Relaxed point defects in O3ScZnCu (R3m)

Each is one defect in a periodic cell, named by the atoms that it adds and removes. Nearby atoms may have rearranged, and its site needn't be the most stable one. Unless it was free, the lattice is the bulk crystal's, which may come from another functional.

Sc in place of one Zn atom (Cu25O75Sc26Zn24, charge +1), loosely relaxed in r2SCAN:
150
Lattice="-8.0538 -4.6498 8.2815 0 9.2997 8.2815 -8.0538 4.6498 -8.2815" pbc="T T T"
O -9.665 3.721 -6.25
O -6.442 3.722 -6.25
O -8.053 6.512 -6.249
Zn -9.662 3.718 -4.297
Zn -6.449 3.72 -4.296
Zn -8.055 6.499 -4.296
O -11.268 2.793 -3.677
O -8.055 2.797 -3.674
O -4.842 2.794 -3.676
O -9.659 5.572 -3.676
O -6.45 5.573 -3.674
O -8.054 8.355 -3.676
Cu -11.277 2.79 -1.839
Cu -8.053 2.799 -1.836
Cu -4.833 2.791 -1.838
Cu -9.658 5.576 -1.837
Cu -6.45 5.576 -1.836
Cu -8.054 8.368 -1.838
O -11.278 2.79 -0.018
O -8.053 2.798 -0.014
O -4.827 2.79 -0.017
O -9.658 5.579 -0.016
O -6.447 5.579 -0.014
O -8.052 8.376 -0.017
Sc -14.5 0.93 0.997
Sc -11.281 0.927 0.997
Sc -8.053 0.928 0.994
Sc -4.825 0.926 0.997
Sc -1.606 0.929 0.997
Sc -12.893 3.719 0.997
Sc -9.682 3.712 0.956
Sc -6.423 3.711 0.957
Sc -3.212 3.719 0.998
Sc -11.276 6.512 0.993
Sc -8.053 6.532 0.958
Sc -4.828 6.513 0.994
Sc -9.665 9.309 0.997
Sc -6.44 9.31 0.998
Sc -8.053 12.096 0.997
O -11.275 -0.927 2.036
O -8.053 -0.921 2.043
O -4.831 -0.927 2.037
O -12.885 1.862 2.033
O -9.663 1.873 2.031
O -6.444 1.873 2.032
O -3.221 1.862 2.033
O -11.265 4.648 2.031
O -4.842 4.647 2.032
O -14.495 4.651 2.037
O -1.61 4.65 2.038
O -12.878 7.437 2.043
O -9.655 7.435 2.032
O -6.452 7.435 2.032
O -3.226 7.438 2.044
O -11.273 10.231 2.037
O -8.053 10.231 2.033
O -4.833 10.232 2.037
O -8.053 4.652 2.071
Zn -11.282 -0.951 3.991
Zn -4.828 -0.951 3.992
Zn -8.055 -0.935 4.003
Zn -12.904 1.847 3.985
Zn -9.695 1.798 3.971
Zn -6.415 1.798 3.972
Zn -3.205 1.846 3.985
Zn -14.517 4.649 3.992
Sc -8.055 4.65 4.049
Zn -1.593 4.649 3.994
Zn -11.345 4.653 3.971
Zn -4.764 4.656 3.973
Zn -12.89 7.438 4.003
Zn -3.214 7.441 4.004
Zn -9.704 7.496 3.973
Zn -6.402 7.495 3.974
Zn -11.289 10.241 3.992
Zn -8.055 10.25 3.986
Zn -4.821 10.242 3.993
O -9.666 -1.859 4.608
O -6.444 -1.861 4.608
O -11.295 0.915 4.608
O -8.055 0.946 4.604
O -4.815 0.915 4.609
O -12.908 3.706 4.609
O -9.715 3.692 4.6
O -6.395 3.693 4.599
O -3.202 3.706 4.609
O -14.495 6.504 4.608
O -11.262 6.5 4.605
O -4.843 6.503 4.605
O -1.61 6.505 4.608
O -8.053 6.566 4.599
O -12.885 9.296 4.608
O -9.666 9.323 4.609
O -6.443 9.323 4.61
O -3.223 9.3 4.608
Cu -9.665 -1.859 6.449
Cu -6.444 -1.86 6.449
Cu -8.055 0.937 6.45
Cu -9.705 3.696 6.45
Cu -6.406 3.703 6.449
Cu -14.498 6.509 6.45
Cu -11.272 6.507 6.45
Cu -1.609 6.51 6.45
Cu -8.048 6.553 6.449
Cu -12.887 9.301 6.449
Cu -3.221 9.302 6.449
Cu -11.286 0.921 6.45
Cu -4.824 0.922 6.45
Cu -12.9 3.715 6.451
Cu -3.21 3.715 6.45
Cu -4.835 6.509 6.45
Cu -9.669 9.314 6.451
Cu -6.44 9.314 6.451
O -9.664 -1.857 8.271
O -6.442 -1.856 8.271
O -11.274 0.932 8.271
O -8.053 0.935 8.27
O -4.832 0.933 8.271
O -12.884 3.721 8.271
O -9.666 3.72 8.267
O -6.439 3.72 8.266
O -3.222 3.721 8.271
O -14.496 6.511 8.271
O -11.272 6.51 8.27
O -8.052 6.515 8.266
O -4.834 6.51 8.271
O -1.611 6.51 8.271
O -12.884 9.302 8.271
O -9.663 9.301 8.271
O -6.442 9.3 8.272
O -3.222 9.302 8.271
Sc -8.053 -0.931 9.279
Sc -9.662 1.859 9.291
Sc -6.444 1.86 9.29
Sc -11.276 4.654 9.29
Sc -8.052 4.652 9.287
Sc -4.831 4.653 9.29
Sc -12.888 7.443 9.278
Sc -9.665 7.441 9.289
Sc -6.44 7.441 9.291
Sc -3.218 7.443 9.279
O -8.053 2.794 10.322
O -9.661 5.58 10.321
O -6.444 5.58 10.322
Zn -8.052 2.789 12.282
Zn -9.661 5.577 12.282
Zn -6.446 5.574 12.282
O -8.054 4.647 12.892
Cu -8.054 4.65 14.732
O -8.053 4.652 16.552

Zn in place of one Cu atom (Cu24O75Sc25Zn26, charge +1), loosely relaxed in r2SCAN:
150
Lattice="-8.0538 -4.6498 8.2815 0 9.2997 8.2815 -8.0538 4.6498 -8.2815" pbc="T T T"
O -9.663 3.723 -6.219
O -6.44 3.723 -6.222
O -8.052 6.515 -6.221
Zn -9.669 3.718 -4.253
Zn -6.438 3.718 -4.255
Zn -8.053 6.518 -4.255
O -11.282 2.777 -3.67
O -8.053 2.787 -3.666
O -4.825 2.774 -3.671
O -9.666 5.583 -3.666
O -6.44 5.582 -3.667
O -8.052 8.386 -3.67
Cu -11.279 2.785 -1.829
Cu -8.051 2.789 -1.826
Cu -4.823 2.783 -1.83
Cu -9.664 5.585 -1.825
Cu -6.438 5.584 -1.827
Cu -8.051 8.383 -1.829
O -12.904 0.012 -0.005
O -9.666 0.007 -0.014
O -6.437 0.008 -0.013
O -3.2 0.011 -0.002
O -14.497 2.773 -0.004
O -11.28 2.79 -0.008
O -8.051 2.793 -0.005
O -4.823 2.789 -0.008
O -1.605 2.772 -0.003
O -9.662 5.583 -0.005
O -6.441 5.582 -0.007
O -8.052 8.381 -0.009
O -9.646 11.176 -0.003
O -6.458 11.177 -0.004
Sc -11.268 0.934 1.005
Sc -8.053 0.934 1.003
Sc -4.833 0.935 1.007
Sc -12.881 3.727 1.006
Sc -9.665 3.721 1.004
Sc -6.437 3.721 1.003
Sc -3.223 3.726 1.006
Sc -11.272 6.511 1.003
Sc -8.05 6.516 1.003
Sc -4.832 6.512 1.001
Sc -9.662 9.299 1.007
Sc -6.44 9.298 1.005
Sc -14.479 0.943 1.07
Sc -1.623 0.941 1.069
Sc -8.053 12.077 1.068
O -11.272 -0.931 2.04
O -8.051 -0.938 2.03
O -4.832 -0.931 2.04
O -9.663 1.857 2.039
O -6.44 1.856 2.038
O -14.496 4.657 2.041
O -11.277 4.655 2.039
O -8.051 4.652 2.032
O -4.825 4.655 2.039
O -1.606 4.655 2.041
O -12.892 7.448 2.03
O -9.666 7.445 2.038
O -6.437 7.446 2.039
O -3.212 7.447 2.03
O -11.277 10.232 2.04
O -4.827 10.233 2.04
O -12.878 1.867 2.056
O -3.223 1.866 2.058
O -8.05 10.229 2.058
Zn -8.056 -0.954 3.982
Zn -11.27 -0.947 3.996
Zn -4.839 -0.948 3.996
Zn -9.662 1.841 3.995
Zn -6.447 1.837 3.994
Zn -12.879 1.863 4.022
Zn -3.228 1.861 4.024
Zn -8.056 4.635 3.99
Zn -4.838 4.642 3.994
Zn -14.494 4.664 3.997
Zn -11.273 4.651 3.995
Zn -1.613 4.657 3.997
Zn -12.89 7.441 3.982
Zn -9.67 7.432 3.994
Zn -6.446 7.427 3.993
Zn -3.229 7.428 3.981
Zn -11.284 10.217 3.996
Zn -8.055 10.222 4.023
Zn -4.831 10.213 3.996
O -9.659 -1.891 4.618
O -6.451 -1.887 4.619
O -11.273 0.912 4.607
O -8.055 0.901 4.602
O -4.835 0.911 4.608
O -12.889 3.729 4.608
O -9.669 3.705 4.591
O -6.444 3.702 4.591
O -3.219 3.727 4.609
O -14.511 6.531 4.619
O -11.287 6.513 4.602
O -8.059 6.5 4.591
O -4.832 6.504 4.603
O -1.607 6.524 4.621
O -12.909 9.299 4.618
O -9.674 9.293 4.607
O -6.44 9.289 4.608
O -3.211 9.286 4.62
Cu -11.273 0.922 6.448
Cu -8.052 0.918 6.442
Cu -4.83 0.922 6.448
Cu -12.888 3.726 6.448
Cu -9.671 3.709 6.43
Cu -6.436 3.707 6.429
Cu -3.215 3.726 6.449
Cu -11.28 6.515 6.442
Cu -8.055 6.516 6.43
Cu -4.826 6.512 6.443
Cu -9.668 9.302 6.447
Cu -6.437 9.301 6.448
Cu -9.663 -1.884 6.457
Cu -6.439 -1.885 6.457
Cu -14.512 6.524 6.457
Cu -1.599 6.518 6.459
Cu -12.906 9.314 6.457
Cu -3.211 9.304 6.459
O -11.274 0.928 8.268
O -8.051 0.922 8.263
O -4.828 0.929 8.268
O -12.889 3.724 8.268
O -9.67 3.718 8.252
O -6.433 3.717 8.25
O -3.213 3.724 8.269
O -11.283 6.519 8.262
O -8.053 6.522 8.25
O -4.818 6.52 8.263
Sc -8.051 4.653 9.236
Sc -8.05 -0.925 9.29
Sc -9.664 1.858 9.267
Sc -6.439 1.859 9.267
Sc -11.279 4.654 9.266
Sc -4.825 4.654 9.263
Sc -12.883 7.443 9.289
Sc -9.666 7.447 9.266
Sc -6.437 7.446 9.263
Sc -3.218 7.443 9.292
O -8.052 2.803 10.295
O -9.655 5.577 10.294
O -6.448 5.578 10.29
Zn -8.063 2.767 12.224
Zn -9.695 5.575 12.222
Zn -6.428 5.584 12.213
O -8.057 4.649 12.909
Zn -8.047 4.66 14.732
O -8.051 4.655 16.536

Zn in place of one Sc atom (Cu25O75Sc24Zn26, charge -1), loosely relaxed in r2SCAN:
150
Lattice="-8.0538 -4.6498 8.2815 0 9.2997 8.2815 -8.0538 4.6498 -8.2815" pbc="T T T"
O -8.052 4.652 -8.276
O -9.665 3.72 -6.228
O -6.438 3.719 -6.228
O -8.052 6.516 -6.227
Zn -9.674 3.714 -4.271
Zn -6.442 3.711 -4.271
Zn -8.06 6.516 -4.269
O -11.285 2.785 -3.668
O -8.058 2.785 -3.667
O -4.831 2.781 -3.667
O -9.672 5.579 -3.667
O -6.449 5.576 -3.667
O -8.062 8.377 -3.667
Cu -11.281 2.788 -1.826
Cu -8.054 2.788 -1.826
Cu -4.828 2.786 -1.825
Cu -9.667 5.581 -1.826
Cu -6.443 5.58 -1.825
Cu -8.057 8.377 -1.826
O -12.89 0.004 -0.001
O -3.214 0.004 -0.001
O -11.275 2.792 -0.004
O -8.052 2.792 -0.004
O -4.83 2.792 -0.002
O -9.663 5.582 -0.005
O -6.441 5.581 -0.004
O -8.052 8.372 -0.004
Sc -14.497 0.931 1.019
Sc -11.268 0.921 1.006
Sc -8.052 0.919 1.001
Sc -4.837 0.922 1.006
Sc -1.607 0.931 1.019
Sc -12.891 3.733 1.006
Sc -9.664 3.721 1.009
Sc -6.441 3.722 1.01
Sc -3.214 3.733 1.007
Sc -11.285 6.518 1
Sc -8.052 6.512 1.009
Sc -4.82 6.517 1.001
Sc -9.675 9.301 1.005
Sc -6.429 9.301 1.005
Sc -8.052 12.093 1.018
O -11.273 -0.931 2.038
O -8.052 -0.936 2.036
O -4.832 -0.931 2.038
O -12.884 1.863 2.045
O -9.662 1.859 2.042
O -6.443 1.859 2.043
O -3.221 1.863 2.045
O -14.497 4.655 2.039
O -11.276 4.654 2.042
O -8.053 4.651 2.046
O -4.829 4.654 2.044
O -1.608 4.656 2.039
O -12.891 7.446 2.036
O -9.666 7.442 2.042
O -6.439 7.442 2.043
O -3.213 7.446 2.036
O -11.277 10.231 2.037
O -8.052 10.229 2.044
O -4.828 10.231 2.037
Zn -11.269 -0.953 3.988
Zn -8.057 -0.957 3.988
Zn -4.847 -0.948 3.987
Zn -9.672 1.843 3.998
Zn -6.447 1.847 4
Zn -12.89 1.857 4.002
Zn -3.23 1.862 4.002
Zn -8.063 4.646 4.005
Zn -14.514 4.668 3.988
Zn -11.294 4.652 3.998
Zn -4.829 4.655 4.001
Zn -1.61 4.671 3.988
Zn -9.68 7.444 3.998
Zn -6.439 7.443 3.999
Zn -12.912 7.452 3.988
Zn -3.201 7.454 3.988
Zn -11.298 10.226 3.986
Zn -8.057 10.222 4.001
Zn -4.814 10.222 3.987
O -9.665 -1.874 4.618
O -6.447 -1.873 4.618
O -11.284 0.912 4.605
O -8.059 0.91 4.595
O -4.834 0.916 4.606
O -12.906 3.722 4.605
O -9.68 3.712 4.59
O -6.443 3.715 4.591
O -3.216 3.725 4.606
O -14.51 6.518 4.618
O -11.296 6.517 4.594
O -8.059 6.515 4.59
O -4.818 6.521 4.595
O -1.602 6.52 4.618
O -12.901 9.304 4.618
O -9.678 9.306 4.606
O -6.436 9.305 4.606
O -3.209 9.305 4.618
Cu -11.277 0.923 6.448
Cu -8.054 0.912 6.437
Cu -4.832 0.925 6.449
Cu -12.893 3.722 6.448
Cu -9.678 3.713 6.434
Cu -6.435 3.716 6.435
Cu -3.217 3.723 6.448
Cu -11.292 6.52 6.436
Cu -8.055 6.523 6.434
Cu -4.815 6.522 6.437
Cu -9.669 9.304 6.448
Cu -6.438 9.304 6.449
Cu -9.662 -1.868 6.459
Cu -6.444 -1.867 6.459
Cu -14.504 6.517 6.458
Cu -1.603 6.517 6.458
Cu -12.894 9.304 6.458
Cu -3.211 9.304 6.458
O -9.678 3.713 8.247
O -6.426 3.713 8.248
O -8.052 6.53 8.247
O -9.661 -1.863 8.281
O -6.444 -1.863 8.281
O -11.275 0.932 8.269
O -8.052 0.921 8.258
O -4.83 0.931 8.269
O -12.885 3.72 8.269
O -3.219 3.72 8.269
O -14.499 6.515 8.28
O -11.283 6.517 8.257
O -4.82 6.518 8.257
O -1.605 6.516 8.28
O -9.663 9.304 8.269
O -6.441 9.304 8.269
Sc -8.052 -0.916 9.293
Sc -9.639 1.898 9.267
Sc -6.465 1.898 9.268
Sc -11.23 4.655 9.266
Zn -8.051 4.652 9.283
Sc -4.873 4.654 9.267
Sc -12.874 7.436 9.292
Sc -9.643 7.403 9.267
Sc -6.461 7.403 9.267
Sc -3.229 7.436 9.291
O -8.052 2.759 10.323
O -9.691 5.599 10.322
O -6.411 5.599 10.323
Zn -8.056 2.813 12.249
Zn -9.646 5.569 12.248
Zn -6.463 5.569 12.249
O -8.054 4.651 12.911
Cu -8.052 4.651 14.748
